Relaxed point defects in CdZn3S4 (I-42m)

Each is one defect in a periodic cell, named by the atoms that it adds and removes. Nearby atoms may have rearranged, and its site needn't be the most stable one. Unless it was free, the lattice is the bulk crystal's, which may come from another functional.

S in place of one Zn atom (Cd6S25Zn17, charge +1, atomic moments summing to 0.7 μB), relaxed in r2SCAN+rVV10:
48
Lattice="2.7471 -8.2412 -5.4679 2.7471 8.2412 -5.4679 8.2412 -2.7471 5.4679" pbc="T T T"
Zn 5.372 -2.874 -8.352
S 6.721 -1.23 -7.168
S 4.248 1.236 -7.17
S 4.175 -4.177 -6.896
S 5.426 -0.055 -6.004
Zn 5.522 -5.435 -5.501
Cd 2.777 -2.699 -5.393
Cd 8.18 -2.694 -5.442
Cd 2.792 2.673 -5.418
Cd 8.223 2.69 -5.345
S 4.224 -6.739 -4.083
S 12.248 -4.213 -4.098
S 6.78 -4.169 -4.017
S 9.659 -1.256 -4.042
S 4.234 4.168 -4.03
S 6.816 1.308 -3.851
S 4.16 -1.366 -3.82
Zn 10.837 -2.863 -2.871
Zn 5.629 -8.091 -2.846
Zn 2.879 -5.343 -2.838
Zn 8.246 -5.484 -2.737
Zn 5.495 2.746 -2.653
Zn 10.979 2.74 -2.672
Zn 5.522 -2.771 -2.625
Zn 2.739 -0.007 -2.642
Zn 8.246 -0.012 -2.641
S 9.526 -9.512 -1.445
S 6.956 -6.909 -1.404
S 9.529 -4.052 -1.407
S 1.435 -1.468 -1.382
S 6.983 -1.484 -1.365
S 9.578 1.408 -1.365
S 4.035 1.464 -1.389
S 6.919 4.101 -1.399
S 4.063 -4.076 -1.35
Cd 10.973 -10.958 -0.007
Zn 8.252 -8.235 -0.009
Zn 2.751 -2.741 0.003
Cd 5.503 -0.01 0.008
Zn 8.193 2.715 -0.033
Zn 8.245 -2.776 0.058
S 6.941 1.453 1.448
S 9.51 -6.94 1.457
S 6.959 -4.059 1.49
S 4.038 -1.462 1.455
S 9.561 -1.48 1.47
Zn 5.509 -2.749 2.744
Zn 8.245 0.002 2.728

Cd in place of one S atom (Cd7S23Zn18, charge +2), relaxed in r2SCAN+rVV10:
48
Lattice="2.7471 -8.2412 -5.4679 2.7471 8.2412 -5.4679 8.2412 -2.7471 5.4679" pbc="T T T"
Zn 5.508 -2.738 -8.271
Zn 8.51 -0.393 -7.908
Zn 5.098 3.023 -7.907
S 4.161 -4.164 -6.977
S 6.751 -1.334 -6.865
S 4.163 1.255 -6.882
Zn 5.76 -5.235 -5.852
Zn 5.486 5.482 -5.457
Cd 8.242 -2.794 -5.4
Zn 5.508 0.029 -5.434
Zn 10.972 -0.027 -5.445
Cd 8.24 2.739 -5.44
S 4.19 -1.281 -4.056
S 6.705 -4.285 -4.026
S 12.293 -4.175 -4.041
S 9.682 -1.296 -4.026
S 6.805 1.292 -4.026
S 4.216 4.188 -4.038
Cd 4.352 -6.633 -3.842
Zn 8.266 -5.542 -2.772
Zn 10.954 -2.761 -2.754
Zn 5.456 -2.718 -2.773
Zn 2.727 -0.005 -2.776
Zn 5.545 2.76 -2.755
Zn 8.243 -0.001 -2.724
Zn 8.277 5.467 -2.722
S 6.936 -6.963 -1.451
S 4.037 -4.059 -1.457
S 9.491 -4.05 -1.48
S 6.943 -1.489 -1.482
S 4.085 1.407 -1.502
S 9.529 -9.499 -1.436
S 1.489 -1.456 -1.433
S 9.539 1.463 -1.445
S 6.953 4.052 -1.425
Cd 10.939 5.448 -0.087
Cd 10.987 -5.44 -0.035
Zn 8.227 -2.753 -0.033
Cd 5.559 0 -0.026
Cd 10.937 0.002 0.041
Zn 8.252 2.747 -0.012
S 9.494 -6.888 1.391
S 6.948 -4.031 1.423
S 4.099 -1.487 1.392
S 9.507 -1.484 1.427
S 6.969 1.452 1.417
Zn 8.209 -5.449 2.743
Zn 8.235 -0.026 2.69

Cd in place of one S atom (Cd7S23Zn18, charge +4), loosely relaxed in r2SCAN+rVV10:
48
Lattice="2.7471 -8.2412 -5.4679 2.7471 8.2412 -5.4679 8.2412 -2.7471 5.4679" pbc="T T T"
Zn 5.465 -2.782 -8.287
Zn 8.585 -0.535 -7.856
Zn 4.95 3.134 -7.862
S 4.126 -4.171 -6.965
S 6.736 -1.346 -6.915
S 4.223 1.252 -6.942
Zn 5.81 -5.166 -5.956
Cd 8.315 -2.742 -5.508
Zn 5.515 0.014 -5.467
Zn 11.053 -0.15 -5.331
Zn 5.346 5.564 -5.33
Cd 8.254 2.773 -5.187
S 6.724 -4.251 -4.054
S 4.178 -1.245 -4.076
S 12.278 -4.182 -4.027
S 9.645 -1.307 -3.996
S 6.776 1.245 -4.013
S 4.185 4.143 -4.026
Cd 5.142 -5.807 -2.812
Zn 8.401 -5.521 -2.76
Zn 10.962 -2.756 -2.752
Zn 5.466 -2.561 -2.762
Zn 2.724 0.017 -2.784
Zn 5.522 2.725 -2.754
Zn 8.236 0.016 -2.68
Zn 10.948 2.767 -2.733
Zn 8.241 5.446 -2.727
S 9.483 -9.472 -1.476
S 6.915 -6.958 -1.453
S 9.509 -4.019 -1.464
S 1.516 -1.489 -1.469
S 4.07 1.391 -1.483
S 4.023 -4.034 -1.44
S 6.96 -1.473 -1.448
S 9.556 1.459 -1.439
S 6.954 4.004 -1.444
Cd 10.721 5.237 -0.333
Cd 11.005 -5.413 -0.044
Zn 8.248 -2.736 -0.028
Cd 5.567 0.022 -0.024
Cd 10.946 -0.048 0.008
Zn 8.266 2.733 -0.007
S 9.477 -6.851 1.341
S 4.12 -1.502 1.367
S 9.517 -1.481 1.424
S 6.992 1.44 1.41
S 6.999 -3.977 1.467
Zn 8.255 -0.035 2.673

Cd in place of one S atom (Cd7S23Zn18, charge -2), relaxed in r2SCAN+rVV10:
48
Lattice="2.7471 -8.2412 -5.4679 2.7471 8.2412 -5.4679 8.2412 -2.7471 5.4679" pbc="T T T"
Zn 5.243 2.238 -8.395
Zn 5.509 -2.612 -8.338
Zn 8.413 -0.076 -7.962
S 4.139 -4.079 -7.176
S 6.809 -1.362 -6.842
S 4.044 1.163 -6.71
Zn 5.011 -6.029 -6.256
Cd 2.751 -2.903 -5.439
Cd 8.179 -2.863 -5.369
Zn 5.505 -0.069 -5.424
Zn 11.152 -0.062 -5.273
Cd 2.927 -7.461 -5.188
S 12.389 -4.029 -4.187
S 6.888 1.252 -4.1
S 4.223 4.244 -4.076
S 4.199 -1.394 -4.033
S 9.712 -1.382 -3.977
S 6.692 -4.274 -3.941
Cd 4.947 -6.351 -3.76
Zn 5.617 2.793 -2.895
Zn 2.7 -0.108 -2.785
Zn 8.182 -5.522 -2.662
Zn 11.014 -2.876 -2.714
Zn 8.281 -0.023 -2.718
Zn 5.498 -2.77 -2.632
S 4.182 1.41 -1.769
S 9.468 -9.496 -1.526
S 3.972 -4.074 -1.467
S 6.938 4.058 -1.456
S 9.535 -4.102 -1.389
S 6.931 -1.403 -1.384
S 9.513 1.485 -1.42
S 1.355 -1.298 -1.316
S 7.147 -7.004 -1.19
Cd 5.505 -5.471 -0.108
Zn 2.727 -2.703 -0.105
Zn 8.231 -2.752 -0.017
Cd 5.335 0.072 0.013
Zn 8.284 2.846 0.005
Cd 10.93 0.047 0.069
S 6.866 1.559 1.343
S 6.941 -4.049 1.419
S 4.034 -1.517 1.432
S 9.467 -1.451 1.445
S 9.53 -6.88 1.636
Zn 8.089 0.057 2.625
Zn 5.502 -2.761 2.703
Zn 8.248 -5.379 2.832

Cd in place of one S atom (Cd7S23Zn18, charge -4), loosely relaxed in r2SCAN+rVV10:
48
Lattice="2.7471 -8.2412 -5.4679 2.7471 8.2412 -5.4679 8.2412 -2.7471 5.4679" pbc="T T T"
Zn 7.868 -0.208 -8.486
Zn 5.24 2.334 -8.531
Zn 5.453 -2.584 -8.334
S 4.153 -4.1 -7.164
S 6.755 -1.444 -6.765
S 4.082 1.223 -6.73
Zn 4.959 -6.022 -6.028
Cd 2.859 -2.951 -5.359
Cd 8.342 -2.78 -5.361
Zn 5.504 -0.049 -5.436
Cd 3.279 -7.749 -4.859
S 12.242 -4.075 -4.153
S 6.886 1.3 -4.111
S 4.21 4.298 -4.076
S 4.247 -1.362 -3.991
S 9.788 -1.268 -3.947
S 6.938 -4.119 -3.838
Cd 4.972 -5.982 -3.506
Zn 5.582 2.823 -2.894
Zn 2.724 -0.082 -2.765
Zn 10.99 -2.83 -2.674
Zn 8.285 0.025 -2.731
Zn 8.256 -5.521 -2.554
Zn 5.568 -2.724 -2.584
S 4.154 1.466 -1.715
S 6.968 4.049 -1.486
S 9.639 -9.634 -1.385
S 4.013 -3.896 -1.352
S 1.366 -1.332 -1.401
S 9.503 1.517 -1.403
S 7.099 -7.097 -1.339
S 9.61 -4.095 -1.287
S 6.977 -1.324 -1.337
Cd 5.541 -5.517 -0.218
Zn 8.248 -2.741 0.001
Zn 2.753 -2.572 -0.027
Cd 5.28 0.088 0.043
Zn 8.444 -8.272 0.068
Cd 10.949 0.069 0.057
Zn 8.19 2.789 0.052
S 6.923 -4.055 1.367
S 9.5 -1.436 1.448
S 6.852 1.476 1.419
S 4.122 -1.531 1.514
S 9.448 -6.829 1.575
Zn 8.101 -0.008 2.719
Zn 8.211 -5.356 2.791
Zn 5.615 -2.732 2.757

Cd in place of one S atom (Cd7S23Zn18, charge +1, atomic moments summing to 0.5 μB), loosely relaxed in r2SCAN+rVV10:
48
Lattice="2.7471 -8.2412 -5.4679 2.7471 8.2412 -5.4679 8.2412 -2.7471 5.4679" pbc="T T T"
Zn 5.501 -2.658 -8.337
Zn 8.417 -0.226 -7.812
Zn 5.212 2.945 -7.823
S 4.132 -4.097 -7.099
S 6.759 -1.406 -6.807
S 4.144 1.228 -6.832
Zn 5.467 -5.443 -5.901
Cd 2.972 -7.962 -5.558
Cd 8.196 -2.899 -5.366
Zn 11.036 -0.078 -5.39
Zn 5.497 -0.036 -5.43
Cd 8.262 2.721 -5.43
S 12.406 -4.038 -4.173
S 6.593 -4.412 -4.062
S 4.172 -1.348 -4.065
S 9.664 -1.348 -4.025
S 6.806 1.257 -4.04
S 4.216 4.209 -4.049
Cd 4.465 -6.572 -3.715
Zn 8.248 -5.549 -2.781
Zn 5.451 -2.783 -2.775
Zn 11.01 -2.792 -2.788
Zn 2.719 -0.038 -2.811
Zn 5.551 2.763 -2.79
Zn 8.236 -0.035 -2.717
S 4.076 1.412 -1.578
S 9.508 -9.501 -1.482
S 9.512 -4.06 -1.508
S 6.912 -1.511 -1.48
S 9.54 1.444 -1.456
S 4.049 -4.011 -1.353
S 1.468 -1.448 -1.447
S 6.947 4.049 -1.445
S 7.057 -6.952 -1.33
Zn 8.227 -2.779 -0.056
Cd 10.951 -5.51 -0.042
Zn 2.73 -2.675 0.043
Cd 5.505 0.009 -0.043
Zn 8.325 2.817 -0.034
Cd 10.934 0.008 0.06
S 6.96 1.505 1.34
S 6.953 -4.031 1.438
S 9.476 -1.483 1.416
S 9.557 -6.962 1.474
S 4.035 -1.388 1.462
Zn 8.171 0.011 2.647
Zn 8.229 -5.469 2.746
Zn 5.492 -2.748 2.724

Cd in place of one S atom (Cd7S23Zn18, charge +3, atomic moments summing to 0.5 μB), relaxed in r2SCAN+rVV10:
48
Lattice="2.7471 -8.2412 -5.4679 2.7471 8.2412 -5.4679 8.2412 -2.7471 5.4679" pbc="T T T"
Zn 5.498 -2.765 -8.265
Zn 8.499 -0.446 -7.94
Zn 5.04 3.035 -7.928
S 4.15 -4.16 -6.951
S 6.74 -1.336 -6.877
S 4.179 1.255 -6.894
Zn 5.767 -5.216 -5.869
Cd 8.29 -2.751 -5.463
Cd 2.759 -2.672 -5.493
Zn 10.98 -0.054 -5.41
Zn 5.51 0.03 -5.439
Zn 5.448 5.489 -5.41
Cd 8.259 2.768 -5.309
S 6.728 -4.252 -4.017
S 12.29 -4.184 -4.018
S 4.195 -1.264 -4.047
S 9.663 -1.284 -4.008
S 6.792 1.282 -4.013
S 4.211 4.167 -4.027
Cd 4.929 -6.05 -3.158
Zn 8.347 -5.514 -2.752
Zn 10.962 -2.747 -2.757
Zn 2.731 0.01 -2.771
Zn 5.49 -2.622 -2.745
Zn 8.241 0.025 -2.693
Zn 5.526 2.74 -2.738
Zn 10.97 2.785 -2.711
Zn 8.261 5.469 -2.713
S 6.906 -6.936 -1.471
S 4.062 -4.07 -1.473
S 9.514 -4.022 -1.461
S 4.074 1.401 -1.471
S 9.511 -9.476 -1.437
S 1.519 -1.466 -1.431
S 6.97 -1.466 -1.441
S 9.553 1.473 -1.432
S 6.954 4.032 -1.429
Cd 10.81 5.318 -0.218
Zn 8.244 -2.748 -0.011
Cd 5.568 0.019 -0.012
Cd 10.939 -0.013 0.037
Zn 8.259 2.747 -0.004
S 9.479 -6.864 1.366
S 4.118 -1.502 1.372
S 9.512 -1.477 1.443
S 6.985 1.455 1.429
S 6.98 -4 1.47
Zn 8.249 -0.02 2.701

Cd in place of one S atom (Cd7S23Zn18, charge -1, atomic moments summing to 0.5 μB), relaxed in r2SCAN+rVV10:
48
Lattice="2.7471 -8.2412 -5.4679 2.7471 8.2412 -5.4679 8.2412 -2.7471 5.4679" pbc="T T T"
Zn 5.523 -2.576 -8.33
Zn 8.345 -0.057 -7.975
Zn 5.455 2.74 -7.995
S 4.126 -4.05 -7.188
S 6.808 -1.364 -6.811
S 4.132 1.26 -6.772
Zn 4.945 -5.997 -6.317
Cd 3.124 -7.781 -5.552
Cd 8.103 -2.944 -5.357
Zn 5.49 -0.052 -5.438
Zn 11.031 -0.095 -5.323
S 12.46 -3.937 -4.201
S 4.206 -1.421 -4.076
S 6.845 1.257 -4.067
S 6.592 -4.422 -3.979
S 9.636 -1.403 -3.997
S 4.209 4.24 -4.032
Cd 4.685 -6.368 -3.796
Zn 2.746 -0.131 -2.827
Zn 5.596 2.789 -2.835
Zn 8.205 -5.498 -2.684
Zn 5.491 -2.816 -2.695
Zn 11.049 -2.776 -2.73
Zn 8.235 -0.046 -2.708
Zn 10.955 2.736 -2.693
S 4.138 1.399 -1.7
S 9.477 -9.492 -1.48
S 1.434 -1.469 -1.453
S 9.569 -4.066 -1.428
S 6.918 -1.469 -1.411
S 9.496 1.447 -1.407
S 6.946 4.067 -1.438
S 7.098 -6.978 -1.258
S 4.02 -3.945 -1.284
Cd 10.954 -5.653 0.019
Cd 5.521 -5.495 -0.032
Zn 8.245 -2.769 -0.02
Cd 5.411 0.049 -0.006
Zn 8.33 2.884 0.009
Zn 2.724 -2.635 0.06
Cd 10.942 0.024 0.082
S 6.901 1.576 1.335
S 6.964 -4.051 1.45
S 9.479 -1.47 1.457
S 4.072 -1.435 1.492
S 9.51 -6.984 1.562
Zn 8.088 0.059 2.623
Zn 5.513 -2.753 2.725

Cd in place of one S atom (Cd7S23Zn18, charge -3, atomic moments summing to 0.5 μB), loosely relaxed in r2SCAN+rVV10:
48
Lattice="2.7471 -8.2412 -5.4679 2.7471 8.2412 -5.4679 8.2412 -2.7471 5.4679" pbc="T T T"
Zn 5.25 2.317 -8.431
Zn 5.505 -2.598 -8.337
Zn 8.351 -0.068 -8.072
S 4.14 -4.081 -7.2
S 6.816 -1.379 -6.831
S 4.063 1.18 -6.736
Zn 4.976 -6.027 -6.208
Cd 2.791 -2.935 -5.42
Zn 5.507 -0.069 -5.438
Cd 8.214 -2.862 -5.342
Zn 11.178 -0.067 -5.29
Cd 2.968 -7.526 -5.137
S 12.349 -4.05 -4.184
S 6.892 1.254 -4.111
S 4.209 4.25 -4.077
S 4.211 -1.388 -4.025
S 9.74 -1.35 -3.963
S 6.725 -4.27 -3.927
Cd 4.891 -6.268 -3.725
Zn 5.613 2.793 -2.911
Zn 2.707 -0.103 -2.776
Zn 11.003 -2.87 -2.708
Zn 8.277 -0.021 -2.72
Zn 8.191 -5.527 -2.645
Zn 5.501 -2.785 -2.631
S 4.171 1.433 -1.754
S 9.499 -9.525 -1.523
S 6.941 4.046 -1.475
S 9.554 -4.113 -1.365
S 3.959 -4.024 -1.422
S 6.935 -1.402 -1.383
S 9.505 1.486 -1.411
S 1.348 -1.306 -1.337
S 7.142 -7.043 -1.222
Cd 5.511 -5.487 -0.15
Zn 2.72 -2.665 -0.072
Zn 8.239 -2.753 -0.017
Cd 5.306 0.057 0.014
Zn 8.246 2.826 0.016
Cd 10.941 0.04 0.055
S 6.846 1.53 1.348
S 6.942 -4.064 1.396
S 9.481 -1.451 1.439
S 4.061 -1.545 1.456
S 9.495 -6.846 1.62
Zn 8.089 0.045 2.624
Zn 5.527 -2.781 2.704
Zn 8.231 -5.375 2.828

Zn in place of one S atom (Cd6S23Zn19, charge +2), loosely relaxed in r2SCAN+rVV10:
48
Lattice="2.7471 -8.2412 -5.4679 2.7471 8.2412 -5.4679 8.2412 -2.7471 5.4679" pbc="T T T"
Zn 5.505 -2.751 -8.253
Zn 8.488 -0.335 -7.959
Zn 5.149 2.991 -7.971
S 4.16 -4.176 -6.955
S 6.758 -1.314 -6.888
S 4.18 1.261 -6.904
Zn 5.719 -5.265 -5.785
Zn 10.961 -0.022 -5.454
Zn 5.489 5.465 -5.457
Cd 8.23 -2.79 -5.413
Zn 5.506 0.028 -5.442
Cd 8.238 2.741 -5.433
S 4.193 -1.279 -4.054
S 6.708 -4.279 -4.014
S 12.299 -4.178 -4.032
S 9.678 -1.296 -4.032
S 6.796 1.292 -4.024
S 4.211 4.182 -4.032
Zn 4.338 -6.65 -3.851
Zn 8.268 -5.536 -2.769
Zn 10.954 -2.754 -2.757
Zn 5.459 -2.717 -2.764
Zn 2.733 -0.003 -2.77
Zn 8.244 0.002 -2.727
Zn 5.529 2.75 -2.742
Zn 8.272 5.472 -2.721
S 6.93 -6.949 -1.454
S 4.038 -4.069 -1.464
S 9.495 -4.044 -1.479
S 6.947 -1.486 -1.477
S 4.065 1.411 -1.473
S 9.535 -9.499 -1.428
S 1.495 -1.453 -1.423
S 9.542 1.464 -1.444
S 6.951 4.048 -1.426
Cd 10.931 5.435 -0.09
Cd 10.987 -5.437 -0.034
Zn 8.232 -2.75 -0.026
Cd 5.562 0.001 -0.022
Cd 10.951 -0.001 0.027
Zn 8.253 2.747 -0.01
S 9.496 -6.891 1.379
S 6.952 -4.03 1.43
S 4.095 -1.484 1.385
S 9.519 -1.478 1.425
S 6.974 1.452 1.423
Zn 8.221 -5.454 2.745
Zn 8.241 -0.026 2.693

Zn in place of one S atom (Cd6S23Zn19, charge +4), loosely relaxed in r2SCAN+rVV10:
48
Lattice="2.7471 -8.2412 -5.4679 2.7471 8.2412 -5.4679 8.2412 -2.7471 5.4679" pbc="T T T"
Zn 5.458 -2.789 -8.294
Zn 8.512 -0.446 -7.923
Zn 5.046 3.057 -7.911
S 4.124 -4.189 -6.977
S 6.723 -1.345 -6.93
S 4.195 1.25 -6.947
Zn 5.756 -5.216 -5.904
Cd 8.325 -2.71 -5.537
Zn 5.496 0.014 -5.499
Zn 11.071 -0.148 -5.314
Zn 5.346 5.569 -5.312
Cd 8.222 2.722 -5.084
S 6.724 -4.244 -4.077
S 4.142 -1.24 -4.112
S 12.27 -4.187 -4.046
S 9.639 -1.295 -4.001
S 6.727 1.202 -3.982
S 4.176 4.129 -4.039
Zn 8.458 -5.534 -2.812
Zn 10.953 -2.76 -2.765
Zn 5.447 -2.509 -2.803
Zn 2.703 0.006 -2.792
Zn 8.222 -0.004 -2.666
Zn 5.487 2.714 -2.739
Zn 10.957 2.738 -2.729
Zn 8.22 5.446 -2.721
Zn 5.606 -5.362 -2.457
S 9.47 -9.472 -1.475
S 6.884 -6.924 -1.49
S 4.065 -4.077 -1.472
S 9.498 -4.028 -1.48
S 1.517 -1.51 -1.466
S 4.035 1.377 -1.479
S 6.941 -1.496 -1.446
S 9.543 1.449 -1.448
S 6.937 3.991 -1.448
Cd 10.727 5.237 -0.339
Cd 10.989 -5.443 -0.068
Zn 8.234 -2.759 -0.031
Cd 10.932 -0.06 -0.003
Cd 5.532 0.002 -0.044
Zn 8.259 2.725 -0.021
S 9.499 -6.871 1.356
S 4.107 -1.496 1.375
S 9.498 -1.497 1.415
S 6.993 1.399 1.37
S 6.99 -3.992 1.479
Zn 8.247 -0.049 2.668

Zn in place of one S atom (Cd6S23Zn19, charge -2), loosely relaxed in r2SCAN+rVV10:
48
Lattice="2.7471 -8.2412 -5.4679 2.7471 8.2412 -5.4679 8.2412 -2.7471 5.4679" pbc="T T T"
Zn 5.535 -2.585 -8.29
Zn 5.422 2.387 -8.28
S 4.212 -4.097 -7.104
S 6.857 -1.306 -6.839
S 4.088 1.223 -6.731
Zn 5.197 -5.938 -5.994
Zn 5.503 -0.056 -5.43
Cd 2.717 2.807 -5.384
Cd 8.108 -2.872 -5.327
Zn 11.127 -0.036 -5.272
Cd 2.994 -7.392 -5.179
S 12.418 -3.991 -4.151
S 6.873 1.271 -4.077
S 6.579 -4.398 -4.002
S 4.189 -1.385 -4.042
S 9.698 -1.375 -3.984
S 4.24 4.26 -4.042
Zn 4.827 -6.433 -3.725
Zn 2.705 -0.092 -2.772
Zn 5.618 2.805 -2.839
Zn 8.172 -5.52 -2.705
Zn 5.47 -2.811 -2.684
Zn 11.028 -2.823 -2.693
Zn 8.282 -0.014 -2.718
Zn 5.686 -8.197 -2.551
S 4.186 1.403 -1.721
S 9.495 -9.482 -1.48
S 9.53 -4.092 -1.418
S 3.957 -4.043 -1.419
S 6.934 -1.45 -1.428
S 9.517 1.487 -1.403
S 6.938 4.087 -1.407
S 1.362 -1.28 -1.305
S 7.15 -6.954 -1.189
Cd 5.505 -5.449 -0.071
Zn 2.732 -2.653 -0.052
Cd 10.973 -5.644 0.017
Zn 8.246 -2.747 -0.013
Cd 5.411 0.047 0.013
Zn 8.312 2.871 0.031
S 6.958 -4.032 1.442
S 9.484 -1.438 1.449
S 6.918 1.55 1.372
S 4.072 -1.481 1.461
S 9.534 -6.89 1.644
Zn 5.515 -2.749 2.737
Zn 8.155 0.069 2.687
Zn 8.26 -5.383 2.846

Zn in place of one S atom (Cd6S23Zn19, charge -4), loosely relaxed in r2SCAN+rVV10:
48
Lattice="2.7471 -8.2412 -5.4679 2.7471 8.2412 -5.4679 8.2412 -2.7471 5.4679" pbc="T T T"
Zn 5.436 2.559 -8.385
Zn 5.451 -2.604 -8.283
Zn 8.021 -0.072 -8.343
S 4.161 -4.133 -7.124
S 6.791 -1.427 -6.775
S 4.122 1.259 -6.783
Zn 5.097 -5.905 -5.846
Zn 5.503 -0.039 -5.46
Cd 2.8 -2.917 -5.406
Cd 8.27 -2.842 -5.292
Cd 3.307 -7.691 -4.785
S 12.283 -4.076 -4.142
S 6.88 1.304 -4.119
S 4.192 4.285 -4.051
S 4.222 -1.354 -4.025
S 9.777 -1.282 -3.968
S 6.772 -4.277 -3.911
Zn 4.888 -6.11 -3.531
Zn 5.576 2.806 -2.869
Zn 2.706 -0.082 -2.768
Zn 11.011 -2.81 -2.692
Zn 8.286 0.024 -2.747
Zn 8.224 -5.551 -2.624
Zn 5.514 -2.778 -2.645
S 4.128 1.453 -1.695
S 6.955 4.061 -1.474
S 9.679 -9.661 -1.372
S 9.571 -4.09 -1.36
S 6.956 -1.376 -1.404
S 1.336 -1.29 -1.374
S 9.51 1.519 -1.421
S 7.13 -7.119 -1.334
S 3.942 -3.861 -1.339
Cd 5.488 -5.544 -0.312
Zn 8.236 -2.749 -0.017
Zn 2.701 -2.54 0.016
Cd 5.319 0.051 0.014
Cd 10.963 0.059 0.031
Zn 8.209 2.807 0.04
Zn 8.466 -8.308 0.069
S 6.892 -4.074 1.326
S 9.506 -1.445 1.417
S 6.882 1.456 1.402
S 4.113 -1.508 1.527
S 9.459 -6.841 1.573
Zn 8.128 -0.031 2.72
Zn 8.217 -5.333 2.77
Zn 5.615 -2.738 2.754

Zn in place of one S atom (Cd6S23Zn19, charge +1, atomic moments summing to 0.5 μB), relaxed in r2SCAN+rVV10:
48
Lattice="2.7471 -8.2412 -5.4679 2.7471 8.2412 -5.4679 8.2412 -2.7471 5.4679" pbc="T T T"
Zn 5.506 -2.669 -8.318
Zn 8.367 -0.149 -7.885
Zn 5.228 2.936 -7.877
S 4.131 -4.113 -7.087
S 4.174 1.223 -6.865
S 6.774 -1.389 -6.82
Zn 5.404 -5.481 -5.835
Cd 3.003 -7.923 -5.505
Cd 8.173 -2.911 -5.369
Zn 11.03 -0.079 -5.394
Zn 5.507 -0.037 -5.432
Cd 8.263 2.716 -5.417
S 12.426 -4.035 -4.165
S 4.174 -1.348 -4.069
S 6.576 -4.435 -4.05
S 9.656 -1.355 -4.032
S 6.788 1.268 -4.022
S 4.217 4.203 -4.047
Zn 4.515 -6.607 -3.74
Zn 8.243 -5.56 -2.775
Zn 5.451 -2.79 -2.779
Zn 11.006 -2.796 -2.794
Zn 2.722 -0.042 -2.812
Zn 5.525 2.761 -2.754
Zn 8.236 -0.033 -2.721
S 9.53 -9.506 -1.467
S 9.506 -4.059 -1.512
S 6.909 -1.51 -1.484
S 4.043 1.411 -1.543
S 9.543 1.444 -1.456
S 4.048 -4.037 -1.375
S 1.467 -1.428 -1.424
S 6.95 4.051 -1.441
S 7.048 -6.957 -1.331
Cd 10.951 -5.505 -0.054
Zn 8.228 -2.773 -0.057
Zn 2.737 -2.688 0.039
Cd 5.506 0.008 -0.041
Cd 10.957 -0.001 0.038
Zn 8.337 2.827 -0.034
S 6.966 1.509 1.337
S 6.952 -4.023 1.439
S 9.491 -1.479 1.403
S 9.547 -6.945 1.466
S 4.035 -1.388 1.459
Zn 8.175 0.01 2.638
Zn 5.493 -2.739 2.73
Zn 8.227 -5.45 2.76

Zn in place of one S atom (Cd6S23Zn19, charge +3, atomic moments summing to 0.5 μB), relaxed in r2SCAN+rVV10:
48
Lattice="2.7471 -8.2412 -5.4679 2.7471 8.2412 -5.4679 8.2412 -2.7471 5.4679" pbc="T T T"
Zn 5.488 -2.778 -8.269
Zn 8.406 -0.303 -8.015
Zn 5.164 2.951 -8.009
S 4.154 -4.18 -6.946
S 6.734 -1.328 -6.906
S 4.191 1.259 -6.917
Zn 5.729 -5.265 -5.82
Cd 8.274 -2.734 -5.493
Zn 5.492 0.009 -5.465
Zn 10.989 -0.067 -5.396
Zn 5.442 5.497 -5.399
Cd 8.254 2.76 -5.239
S 4.182 -1.268 -4.052
S 6.707 -4.28 -3.999
S 12.282 -4.186 -4.023
S 9.646 -1.29 -4.015
S 6.762 1.255 -4.011
S 4.2 4.159 -4.043
Zn 5.183 -5.808 -2.891
Zn 8.383 -5.516 -2.755
Zn 10.962 -2.739 -2.76
Zn 2.728 0.012 -2.772
Zn 5.482 -2.608 -2.747
Zn 8.228 0.015 -2.69
Zn 5.509 2.739 -2.746
Zn 10.984 2.748 -2.728
Zn 8.223 5.475 -2.715
S 6.896 -6.897 -1.467
S 4.095 -4.098 -1.475
S 9.518 -4.017 -1.459
S 4.064 1.401 -1.469
S 9.492 -9.475 -1.45
S 1.524 -1.492 -1.449
S 6.958 -1.47 -1.434
S 9.543 1.468 -1.441
S 6.938 4.02 -1.427
Cd 10.781 5.282 -0.266
Cd 10.998 -5.434 -0.033
Zn 8.245 -2.745 -0.009
Cd 5.543 0.008 -0.011
Cd 10.947 -0.022 0.004
Zn 8.254 2.742 -0.005
S 9.51 -6.895 1.367
S 4.08 -1.475 1.392
S 9.521 -1.472 1.433
S 6.983 1.436 1.415
S 6.986 -3.991 1.487
Zn 8.252 -0.029 2.696

Zn in place of one S atom (Cd6S23Zn19, charge -1, atomic moments summing to 0.6 μB), relaxed in r2SCAN+rVV10:
48
Lattice="2.7471 -8.2412 -5.4679 2.7471 8.2412 -5.4679 8.2412 -2.7471 5.4679" pbc="T T T"
Zn 5.513 -2.57 -8.297
Zn 8.292 0.039 -8.006
Zn 5.538 2.718 -8.006
S 4.147 -4.061 -7.139
S 6.823 -1.344 -6.805
S 4.153 1.269 -6.791
Zn 5.101 -5.841 -6.05
Cd 3.243 -7.683 -5.469
Zn 5.489 -0.044 -5.434
Cd 2.736 2.792 -5.393
Cd 8.065 -2.959 -5.336
Zn 11.048 -0.077 -5.31
S 12.486 -3.92 -4.185
S 4.193 -1.396 -4.058
S 6.503 -4.514 -3.998
S 9.632 -1.405 -4.007
S 6.836 1.269 -4.049
S 4.225 4.266 -4.013
Zn 4.672 -6.358 -3.72
Zn 2.753 -0.077 -2.794
Zn 5.601 2.807 -2.806
Zn 8.207 -5.535 -2.708
Zn 5.464 -2.831 -2.703
Zn 11.05 -2.774 -2.734
Zn 8.248 -0.034 -2.712
Zn 10.992 2.771 -2.674
S 4.138 1.433 -1.65
S 9.541 -4.061 -1.451
S 9.541 -9.49 -1.417
S 6.922 -1.484 -1.438
S 1.451 -1.417 -1.408
S 9.516 1.461 -1.413
S 6.951 4.083 -1.4
S 4.028 -3.941 -1.26
S 7.096 -6.969 -1.248
Cd 10.936 -5.621 0.013
Cd 5.537 -5.48 0.007
Zn 8.245 -2.757 -0.012
Cd 5.45 0.04 -0.014
Zn 8.367 2.896 0.02
Zn 2.758 -2.602 0.086
S 6.94 1.562 1.341
S 9.5 -1.452 1.446
S 6.968 -4.019 1.48
S 4.089 -1.386 1.531
S 9.544 -6.978 1.589
Zn 8.128 0.052 2.656
Zn 5.528 -2.712 2.784
